Relaxed structures from a DFT study of the etch step (*O)Si(OH)3 + HCOOH(g) → *OH + Si(OCHO)(OH)3(g) (HCOOH breaking the last Si-O back bond; once the site has reacted with 2 H2O) on α-cristobalite SiO2(101) with 4.9 single silanols per nm²

They can include metastable forms, forms that only their symmetry keeps from distorting, and reference structures, such as a clean host or a free molecule. Many lattices were held, and may come from another functional. Learned potentials proposed many of the starting structures, and made any amorphous part.

A slab (1 C, 22 H, 68 O and 32 Si atoms), relaxed in r2SCAN+rVV10 with the first 40 atoms held:
123
Lattice="12.8567 0 0 -2.0524 12.6918 0 0 0 25" pbc="T T F"
H 7.08 2.814 6
H 3.353 5.987 6
H -0.375 9.16 6
H 8.755 12.333 6
H 1.73 0.184 6.474
H 10.859 3.357 6.474
H 7.132 6.53 6.474
H 3.405 9.703 6.474
O 5.86 1.102 7.332
O 2.133 4.275 7.332
O 11.262 7.448 7.332
O 7.535 10.621 7.332
Si 6.589 2.542 7.355
Si 2.862 5.715 7.355
Si -0.866 8.888 7.355
Si 8.264 12.061 7.355
Si 2.254 0.295 7.843
O 9.267 0.518 7.774
Si 11.383 3.467 7.843
O 5.539 3.691 7.774
Si 7.656 6.64 7.843
O 1.812 6.864 7.774
Si 3.929 9.813 7.843
O 10.941 10.037 7.774
O 0 2.816 7.898
O 9.129 5.989 7.898
O 5.402 9.162 7.898
O 1.675 12.335 7.898
Si 5.232 0.017 8.345
O 2.383 1.84 8.29
Si 1.505 3.19 8.345
O 11.512 5.013 8.29
Si 10.634 6.363 8.345
O 7.785 8.186 8.29
Si 6.907 9.536 8.345
O 4.058 11.358 8.29
O 7.806 2.577 8.414
O 4.078 5.75 8.414
O 0.351 8.923 8.414
O 9.481 12.096 8.414
Si 9.112 1.719 8.846
Si 1.647 8.063 8.848
Si 10.773 11.239 8.842
O 10.406 2.684 8.865
Si 5.38 4.895 8.855
O 6.682 5.85 8.865
O 2.951 9.02 8.87
O -0.769 12.182 8.869
O 1.554 3.908 9.782
O 10.652 7.015 9.821
O 6.96 10.144 9.834
O 5.207 0.556 9.891
O 8.973 1.111 10.332
O 1.42 7.471 10.334
O 10.494 10.66 10.318
O 5.223 4.324 10.361
O 0.33 2.107 11.177
Si 0.927 3.608 11.227
O 9.227 5.353 11.252
Si 10.007 6.775 11.276
O 5.473 8.503 11.279
Si 6.301 9.896 11.283
Si 4.562 0.45 11.375
O 3.515 1.676 11.591
O -0.205 4.709 11.575
O 8.997 7.969 11.647
O 5.243 11.082 11.617
O 1.749 11.714 11.555
Si 9.573 1.342 11.82
O -0.331 10.069 11.845
Si 11.085 10.808 11.81
Si 5.715 4.521 11.894
Si 1.938 7.607 11.857
H 5.662 11.939 11.866
O 11.075 0.781 11.957
O 3.418 6.995 12.006
O 7.189 3.901 12.138
O 9.618 2.916 12.184
O -1.514 12.354 12.212
Si 12.616 1.079 12.298
O 2.088 3.769 12.333
Si 8.745 4.257 12.339
O 5.817 6.082 12.302
O 2.046 9.164 12.306
O 11.188 6.761 12.379
Si 4.933 7.432 12.374
O 7.457 9.914 12.407
Si 1.127 10.49 12.389
O 5.658 0.601 12.558
Si 3.338 2.825 12.74
Si -0.389 5.841 12.723
O 8.627 0.458 12.776
O 4.678 3.727 12.845
O 0.918 6.794 12.819
Si 8.793 9.096 12.806
O 10.075 10.086 12.84
H 4.57 10.979 13.161
H 8.223 0.797 13.611
O -0.046 1.763 13.763
O 8.973 4.845 13.853
O 5.099 8.025 13.875
O 0.993 10.963 13.96
Si 5.868 0.081 14.102
H 0.872 1.802 14.087
H 9.891 5.003 14.132
O -0.772 5.121 14.136
H 4.713 8.88 14.104
O 4.214 11.201 14.053
O 2.889 2.207 14.167
H -0.405 4.242 14.296
O 8.65 8.44 14.275
H 7.783 8.103 14.529
H 3.5 1.572 14.608
H 0.706 10.28 14.575
O 7.042 0.98 14.775
H 1.823 12.224 14.775
H 7.726 5.26 14.881
O 4.502 0.26 14.98
H 6.83 1.884 15.086
O 6.946 5.623 15.384
O 6.348 3.461 15.597
C 6.156 4.644 15.777
H 5.274 5.034 16.303

A slab (1 C, 22 H, 68 O and 32 Si atoms), relaxed in r2SCAN+rVV10 with the first 40 atoms held:
123
Lattice="12.8567 0 0 -2.0524 12.6918 0 0 0 25" pbc="T T F"
H 7.08 2.814 6
H 3.353 5.987 6
H -0.375 9.16 6
H 8.755 12.333 6
H 1.73 0.184 6.474
H 10.859 3.357 6.474
H 7.132 6.53 6.474
H 3.405 9.703 6.474
O 5.86 1.102 7.332
O 2.133 4.275 7.332
O 11.262 7.448 7.332
O 7.535 10.621 7.332
Si 6.589 2.542 7.355
Si 2.862 5.715 7.355
Si -0.866 8.888 7.355
Si 8.264 12.061 7.355
Si 2.254 0.295 7.843
O 9.267 0.518 7.774
Si 11.383 3.467 7.843
O 5.539 3.691 7.774
Si 7.656 6.64 7.843
O 1.812 6.864 7.774
Si 3.929 9.813 7.843
O 10.941 10.037 7.774
O 0 2.816 7.898
O 9.129 5.989 7.898
O 5.402 9.162 7.898
O 1.675 12.335 7.898
Si 5.232 0.017 8.345
O 2.383 1.84 8.29
Si 1.505 3.19 8.345
O 11.512 5.013 8.29
Si 10.634 6.363 8.345
O 7.785 8.186 8.29
Si 6.907 9.536 8.345
O 4.058 11.358 8.29
O 7.806 2.577 8.414
O 4.078 5.75 8.414
O 0.351 8.923 8.414
O 9.481 12.096 8.414
Si 9.113 1.722 8.842
Si 1.649 8.063 8.848
Si 10.776 11.239 8.842
O 10.408 2.682 8.865
Si 5.378 4.893 8.855
O 6.681 5.847 8.864
O 2.95 9.023 8.869
O -0.768 12.185 8.869
O 1.548 3.873 9.799
O 10.653 7.005 9.825
O 6.93 10.159 9.832
O 5.22 0.594 9.865
O 8.975 1.127 10.339
O 1.435 7.471 10.335
O 10.525 10.666 10.326
O 5.204 4.313 10.354
O 0.199 2.146 11.205
Si 0.898 3.606 11.243
O 9.172 5.407 11.281
Si 10.006 6.795 11.286
O 5.523 8.471 11.269
Si 6.293 9.9 11.296
Si 4.599 0.483 11.352
O 3.502 1.656 11.585
O -0.181 4.76 11.574
O 9.026 8.02 11.635
O 1.835 11.738 11.583
O 5.214 11.039 11.699
Si 9.543 1.411 11.827
Si -1.753 10.851 11.82
Si 5.702 4.491 11.888
Si 1.961 7.622 11.855
O -0.295 10.149 11.89
O 3.439 7.003 12.014
H 5.643 11.859 12.011
O 10.994 0.776 12.109
O 9.637 2.985 12.147
O 7.174 3.843 12.094
O -1.544 12.406 12.206
H 6.632 0.956 12.35
O 5.824 6.047 12.306
O 2.081 9.185 12.276
Si 12.558 1.109 12.352
O 2.058 3.705 12.361
Si 8.707 4.293 12.36
O 11.188 6.773 12.39
Si 4.966 7.412 12.364
O 7.481 9.952 12.393
Si 1.188 10.521 12.398
O 5.716 0.676 12.512
O 8.424 0.644 12.74
Si -0.373 5.874 12.738
Si 3.333 2.784 12.753
O 4.662 3.703 12.841
O 0.926 6.842 12.825
Si 8.818 9.138 12.796
O 10.098 10.129 12.851
H 8.527 0.696 13.717
H 4.322 11.826 13.665
O -0.051 1.776 13.812
O 8.834 4.844 13.88
O 5.162 8.012 13.864
H 4.885 8.919 14.032
O 1.116 10.96 13.986
H 0.873 1.797 14.119
O 2.903 2.138 14.171
H 9.723 5.052 14.2
O -0.715 5.156 14.155
H -0.357 4.275 14.316
O 8.686 8.491 14.271
H 7.87 8.019 14.468
H 0.661 10.333 14.559
O 4.511 11.686 14.607
H 3.491 1.531 14.671
H 1.784 12.149 14.947
O 8.541 1.511 15.255
O 4.27 0.192 15.439
O 6.308 1.661 15.467
C 7.532 2.156 15.452
Si 5.871 0.042 15.63
H 7.542 3.242 15.619
O 4.205 12.283 17.133
H 5.008 11.771 17.247

A slab (1 C, 22 H, 68 O and 32 Si atoms), relaxed in r2SCAN+rVV10 with the first 40 atoms held:
123
Lattice="12.8567 0 0 -2.0524 12.6918 0 0 0 25" pbc="T T F"
H 7.08 2.814 6
H 3.353 5.987 6
H -0.375 9.16 6
H 8.755 12.333 6
H 1.73 0.184 6.474
H 10.859 3.357 6.474
H 7.132 6.53 6.474
H 3.405 9.703 6.474
O 5.86 1.102 7.332
O 2.133 4.275 7.332
O 11.262 7.448 7.332
O 7.535 10.621 7.332
Si 6.589 2.542 7.355
Si 2.862 5.715 7.355
Si -0.866 8.888 7.355
Si 8.264 12.061 7.355
Si 2.254 0.295 7.843
O 9.267 0.518 7.774
Si 11.383 3.467 7.843
O 5.539 3.691 7.774
Si 7.656 6.64 7.843
O 1.812 6.864 7.774
Si 3.929 9.813 7.843
O 10.941 10.037 7.774
O 0 2.816 7.898
O 9.129 5.989 7.898
O 5.402 9.162 7.898
O 1.675 12.335 7.898
Si 5.232 0.017 8.345
O 2.383 1.84 8.29
Si 1.505 3.19 8.345
O 11.512 5.013 8.29
Si 10.634 6.363 8.345
O 7.785 8.186 8.29
Si 6.907 9.536 8.345
O 4.058 11.358 8.29
O 7.806 2.577 8.414
O 4.078 5.75 8.414
O 0.351 8.923 8.414
O 9.481 12.096 8.414
Si 5.376 4.89 8.843
Si 10.774 11.24 8.842
Si 9.112 1.72 8.85
O 10.407 2.684 8.864
O 6.679 5.846 8.868
Si 1.651 8.063 8.851
O 2.951 9.024 8.868
O -0.769 12.184 8.868
O 1.556 3.924 9.772
O 10.653 7.002 9.829
O 6.943 10.157 9.828
O 5.212 0.571 9.886
O 5.186 4.25 10.315
O 1.464 7.465 10.34
O 10.509 10.669 10.325
O 8.974 1.145 10.352
O 0.348 2.131 11.179
Si 0.937 3.635 11.221
O 9.232 5.371 11.303
Si 10.029 6.786 11.298
O 5.492 8.541 11.321
Si 6.307 9.941 11.295
Si 4.58 0.471 11.375
O 3.53 1.696 11.602
O -0.193 4.734 11.574
O 5.242 11.108 11.647
O 1.764 11.741 11.556
O 9.033 7.992 11.669
Si 9.584 1.37 11.839
Si 5.721 4.475 11.821
O -0.296 10.102 11.839
Si -1.739 10.832 11.81
O 11.088 0.808 11.949
Si 1.983 7.62 11.865
H 5.644 11.964 11.915
O 7.187 3.829 12.044
O 5.874 6.047 12.133
O 3.465 7.01 12.05
O 9.633 2.941 12.239
O -1.496 12.382 12.206
Si 12.628 1.103 12.295
O 2.111 3.808 12.313
Si 8.71 4.255 12.343
Si 5.009 7.396 12.349
O 2.079 9.182 12.288
O 11.214 6.772 12.399
O 7.504 9.983 12.376
Si 1.164 10.506 12.39
O 5.685 0.631 12.55
Si 3.345 2.854 12.736
Si -0.355 5.856 12.737
O 8.652 0.488 12.81
O 4.695 3.752 12.844
O 0.951 6.814 12.821
Si 8.817 9.145 12.796
O 10.117 10.108 12.847
H 4.586 10.929 13.342
H 8.243 0.857 13.627
O -0.043 1.791 13.761
O 8.756 4.852 13.876
O 5.28 7.925 13.863
O 1.048 10.957 13.969
Si 5.876 0.152 14.109
H 0.874 1.837 14.088
O 2.888 2.271 14.174
O -0.696 5.131 14.154
H 9.624 5.099 14.227
O 4.218 11.285 14.171
H -0.392 4.221 14.265
O 8.598 8.497 14.266
H 5.546 7.224 14.475
H 3.491 1.614 14.604
H 7.682 8.503 14.562
H 1.015 10.227 14.596
H 7.365 5.302 14.739
O 7.034 1.081 14.771
H 1.831 12.294 14.77
O 4.489 0.352 14.959
H 6.806 1.957 15.135
O 6.499 5.61 15.136
C 5.844 4.599 15.696
O 6.243 3.465 15.777
H 4.875 4.932 16.095

A slab (1 C, 22 H, 68 O and 32 Si atoms), relaxed in r2SCAN+rVV10 with the first 40 atoms held:
123
Lattice="12.8567 0 0 -2.0524 12.6918 0 0 0 25" pbc="T T F"
H 7.08 2.814 6
H 3.353 5.987 6
H -0.375 9.16 6
H 8.755 12.333 6
H 1.73 0.184 6.474
H 10.859 3.357 6.474
H 7.132 6.53 6.474
H 3.405 9.703 6.474
O 5.86 1.102 7.332
O 2.133 4.275 7.332
O 11.262 7.448 7.332
O 7.535 10.621 7.332
Si 6.589 2.542 7.355
Si 2.862 5.715 7.355
Si -0.866 8.888 7.355
Si 8.264 12.061 7.355
Si 2.254 0.295 7.843
O 9.267 0.518 7.774
Si 11.383 3.467 7.843
O 5.539 3.691 7.774
Si 7.656 6.64 7.843
O 1.812 6.864 7.774
Si 3.929 9.813 7.843
O 10.941 10.037 7.774
O 0 2.816 7.898
O 9.129 5.989 7.898
O 5.402 9.162 7.898
O 1.675 12.335 7.898
Si 5.232 0.017 8.345
O 2.383 1.84 8.29
Si 1.505 3.19 8.345
O 11.512 5.013 8.29
Si 10.634 6.363 8.345
O 7.785 8.186 8.29
Si 6.907 9.536 8.345
O 4.058 11.358 8.29
O 7.806 2.577 8.414
O 4.078 5.75 8.414
O 0.351 8.923 8.414
O 9.481 12.096 8.414
Si 9.11 1.72 8.848
Si 5.374 4.894 8.844
Si 1.647 8.061 8.84
Si 10.779 11.24 8.848
O 10.407 2.682 8.867
O 6.683 5.841 8.868
O 2.95 9.02 8.867
O -0.77 12.19 8.865
O 1.536 3.927 9.77
O 10.69 6.973 9.839
O 6.946 10.147 9.841
O 5.222 0.58 9.883
O 8.959 1.139 10.346
O 5.154 4.295 10.33
O 1.412 7.423 10.299
O 10.57 10.674 10.343
O 0.344 2.144 11.204
Si 0.939 3.647 11.23
O 5.537 8.424 11.233
O 9.257 5.362 11.329
Si 10.081 6.76 11.313
Si 6.307 9.847 11.299
Si 4.556 0.444 11.353
O 1.729 11.717 11.466
O 3.516 1.671 11.6
O -0.184 4.74 11.614
O 9.088 7.984 11.634
O 5.227 10.986 11.711
Si 9.564 1.341 11.834
Si 5.723 4.458 11.831
Si 1.994 7.6 11.794
Si -1.729 10.851 11.85
O 11.074 0.792 11.93
O 7.194 3.802 11.946
O 3.46 6.94 11.906
H 5.627 11.852 11.944
O -0.294 10.122 11.992
O 2.152 9.176 12.126
O -1.503 12.404 12.243
Si 12.602 1.116 12.308
O 9.6 2.9 12.278
O 2.145 3.822 12.285
Si 8.702 4.237 12.332
O 5.868 6.011 12.258
Si 4.966 7.359 12.312
O 11.242 6.756 12.437
O 7.473 9.853 12.419
Si 1.229 10.476 12.371
O 5.645 0.563 12.553
Si 3.344 2.84 12.725
O 8.635 0.435 12.795
O 4.729 3.683 12.85
Si -0.298 5.87 12.783
O 0.977 6.866 12.808
Si 8.84 9.096 12.788
O 10.078 10.139 12.848
H 4.582 10.873 13.456
H 8.234 0.808 13.609
O -0.126 1.811 13.776
O 8.775 4.866 13.848
O 4.993 8.022 13.788
O 1.333 10.811 13.976
Si 5.831 0.143 14.12
H 0.782 1.907 14.113
O 2.853 2.276 14.161
O -0.436 5.177 14.236
O 8.628 8.392 14.239
O 4.155 11.267 14.24
H -0.584 4.225 14.253
H 2.155 10.446 14.345
H 5.618 7.673 14.432
H 8.534 4.219 14.533
H 3.448 1.633 14.611
H 7.487 5.846 14.644
H 9.422 8.081 14.682
O 6.994 1.079 14.766
H 1.768 12.348 14.807
O 4.46 0.377 14.989
H 6.792 1.974 15.093
O 6.648 5.954 15.169
O 6.881 3.743 15.496
C 6.244 4.774 15.599
H 5.258 4.832 16.076

A slab (1 C, 22 H, 68 O and 32 Si atoms), relaxed in r2SCAN+rVV10 with the first 40 atoms held:
123
Lattice="12.8567 0 0 -2.0524 12.6918 0 0 0 25" pbc="T T F"
H 7.08 2.814 6
H 3.353 5.987 6
H -0.375 9.16 6
H 8.755 12.333 6
H 1.73 0.184 6.474
H 10.859 3.357 6.474
H 7.132 6.53 6.474
H 3.405 9.703 6.474
O 5.86 1.102 7.332
O 2.133 4.275 7.332
O 11.262 7.448 7.332
O 7.535 10.621 7.332
Si 6.589 2.542 7.355
Si 2.862 5.715 7.355
Si -0.866 8.888 7.355
Si 8.264 12.061 7.355
Si 2.254 0.295 7.843
O 9.267 0.518 7.774
Si 11.383 3.467 7.843
O 5.539 3.691 7.774
Si 7.656 6.64 7.843
O 1.812 6.864 7.774
Si 3.929 9.813 7.843
O 10.941 10.037 7.774
O 0 2.816 7.898
O 9.129 5.989 7.898
O 5.402 9.162 7.898
O 1.675 12.335 7.898
Si 5.232 0.017 8.345
O 2.383 1.84 8.29
Si 1.505 3.19 8.345
O 11.512 5.013 8.29
Si 10.634 6.363 8.345
O 7.785 8.186 8.29
Si 6.907 9.536 8.345
O 4.058 11.358 8.29
O 7.806 2.577 8.414
O 4.078 5.75 8.414
O 0.351 8.923 8.414
O 9.481 12.096 8.414
Si 9.112 1.718 8.845
Si 1.647 8.063 8.848
Si 10.773 11.239 8.841
O 10.406 2.683 8.865
Si 5.381 4.895 8.855
O 6.682 5.85 8.865
O 2.951 9.02 8.87
O -0.769 12.182 8.869
O 1.555 3.908 9.781
O 10.652 7.017 9.82
O 6.957 10.142 9.836
O 5.207 0.557 9.89
O 8.971 1.106 10.329
O 1.417 7.472 10.334
O 10.495 10.66 10.318
O 5.227 4.324 10.361
O 0.318 2.112 11.172
Si 0.921 3.611 11.223
O 9.213 5.362 11.242
Si 10.002 6.779 11.273
O 5.471 8.506 11.288
Si 6.301 9.898 11.287
Si 4.559 0.455 11.373
O 3.506 1.677 11.585
O -0.209 4.715 11.565
O 8.998 7.978 11.645
O 5.245 11.086 11.623
O 1.753 11.715 11.556
Si 9.57 1.346 11.816
O -0.332 10.074 11.848
Si 11.084 10.813 11.809
Si 5.713 4.522 11.896
Si 1.934 7.61 11.858
H 5.662 11.946 11.864
O 11.069 0.778 11.958
O 3.414 6.995 12.005
O 7.189 3.907 12.149
O 9.621 2.924 12.163
O -1.515 12.361 12.207
Si 12.61 1.082 12.295
O 2.079 3.769 12.333
Si 8.747 4.263 12.333
O 5.811 6.082 12.308
O 2.043 9.167 12.307
O 11.181 6.757 12.379
Si 4.927 7.432 12.378
O 7.457 9.916 12.411
Si 1.127 10.494 12.391
O 5.652 0.615 12.557
Si 3.33 2.824 12.735
Si -0.392 5.841 12.72
O 8.619 0.478 12.78
O 4.67 3.726 12.839
O 0.912 6.797 12.819
Si 8.795 9.101 12.808
O 10.075 10.094 12.841
H 4.595 11.007 13.184
H 8.214 0.831 13.608
O -0.053 1.769 13.759
O 9.007 4.846 13.844
O 5.086 8.019 13.883
O 0.993 10.973 13.96
Si 5.87 0.112 14.105
H 0.865 1.807 14.082
H 9.933 4.981 14.11
O -0.773 5.111 14.129
H 4.708 8.877 14.112
O 4.242 11.239 14.074
O 2.88 2.206 14.162
H -0.403 4.231 14.281
O 8.665 8.445 14.278
H 7.813 8.072 14.532
H 3.49 1.568 14.601
H 0.635 10.318 14.568
O 7.028 1.038 14.77
H 1.831 12.228 14.781
H 7.805 5.332 14.867
O 4.501 0.274 14.982
H 6.812 1.955 15.039
O 7.028 5.714 15.364
O 6.351 3.569 15.485
C 6.19 4.752 15.694
H 5.299 5.156 16.195

A slab (18 H, 63 O and 31 Si atoms), relaxed in r2SCAN+rVV10 with the first 40 atoms held:
112
Lattice="12.8567 0 0 -2.0524 12.6918 0 0 0 25" pbc="T T F"
H 7.08 2.814 6
H 3.353 5.987 6
H -0.375 9.16 6
H 8.755 12.333 6
H 1.73 0.184 6.474
H 10.859 3.357 6.474
H 7.132 6.53 6.474
H 3.405 9.703 6.474
O 5.86 1.102 7.332
O 2.133 4.275 7.332
O 11.262 7.448 7.332
O 7.535 10.621 7.332
Si 6.589 2.542 7.355
Si 2.862 5.715 7.355
Si -0.866 8.888 7.355
Si 8.264 12.061 7.355
Si 2.254 0.295 7.843
O 9.267 0.518 7.774
Si 11.383 3.467 7.843
O 5.539 3.691 7.774
Si 7.656 6.64 7.843
O 1.812 6.864 7.774
Si 3.929 9.813 7.843
O 10.941 10.037 7.774
O 0 2.816 7.898
O 9.129 5.989 7.898
O 5.402 9.162 7.898
O 1.675 12.335 7.898
Si 5.232 0.017 8.345
O 2.383 1.84 8.29
Si 1.505 3.19 8.345
O 11.512 5.013 8.29
Si 10.634 6.363 8.345
O 7.785 8.186 8.29
Si 6.907 9.536 8.345
O 4.058 11.358 8.29
O 7.806 2.577 8.414
O 4.078 5.75 8.414
O 0.351 8.923 8.414
O 9.481 12.096 8.414
Si 9.109 1.722 8.841
Si 10.778 11.238 8.844
O 10.408 2.678 8.867
Si 5.378 4.892 8.852
O 6.682 5.845 8.866
Si 1.649 8.067 8.851
O 2.955 9.017 8.867
O -0.772 12.19 8.866
O 5.282 0.624 9.846
O 1.537 3.846 9.816
O 10.648 7.002 9.827
O 6.92 10.154 9.836
O 8.95 1.131 10.342
O 5.182 4.303 10.343
O 1.42 7.511 10.35
O 10.55 10.655 10.329
O 0.098 2.162 11.214
O 5.575 8.382 11.243
Si 4.574 0.438 11.285
Si 0.866 3.59 11.254
O 9.15 5.406 11.271
Si 9.987 6.794 11.282
Si 6.27 9.851 11.287
O 1.799 11.68 11.336
O 3.446 1.601 11.469
O -0.17 4.779 11.585
O 9.008 8.024 11.628
O 5.108 10.901 11.688
Si 9.49 1.416 11.833
Si 11.094 10.857 11.836
Si 5.665 4.441 11.883
Si 1.935 7.67 11.876
O 3.411 7.036 12.014
O -0.306 10.178 11.986
H 5.414 11.754 12.028
O 7.15 3.826 12.077
O 10.922 0.759 12.165
O 9.604 2.986 12.16
O -1.594 12.424 12.197
O 5.76 5.984 12.343
O 2.053 9.219 12.339
Si 12.491 1.109 12.359
O 2.016 3.611 12.393
Si 8.67 4.301 12.355
O 11.163 6.769 12.393
Si 4.953 7.377 12.354
O 7.447 9.952 12.397
Si 1.208 10.598 12.372
O 5.575 0.614 12.54
H 6.505 0.874 12.478
Si 3.309 2.675 12.68
Si -0.384 5.893 12.745
O 8.348 0.664 12.755
O 4.622 3.613 12.799
O 0.904 6.869 12.834
Si 8.792 9.141 12.79
O 10.057 10.148 12.847
H 8.571 0.507 13.677
O -0.108 1.761 13.829
O 5.168 7.997 13.845
O 1.283 11.311 13.842
O 8.793 4.867 13.867
H 4.805 8.874 14.003
H 0.819 1.753 14.12
O 2.944 1.908 14.075
H 3.396 1.069 14.233
H 9.675 5.104 14.183
O -0.719 5.171 14.164
H -0.369 4.283 14.305
O 8.666 8.492 14.265
H 7.875 7.972 14.446
H 0.9 10.828 14.579

A free molecule (1 C, 4 H, 5 O and 1 Si atoms), relaxed in r2SCAN+rVV10:
11
pbc="F F F"
Si -0.464 -0.471 -0.348
O -2.079 -0.384 -0.275
H -2.499 -0.417 0.587
O -0.068 -0.84 -1.87
H -0.742 -0.748 -2.545
O 0.168 -1.481 0.734
H 0.965 -1.116 1.154
O 1.915 0.571 1.271
C 1.228 1.365 0.673
O 0.145 1.076 -0.044
H 1.432 2.445 0.663
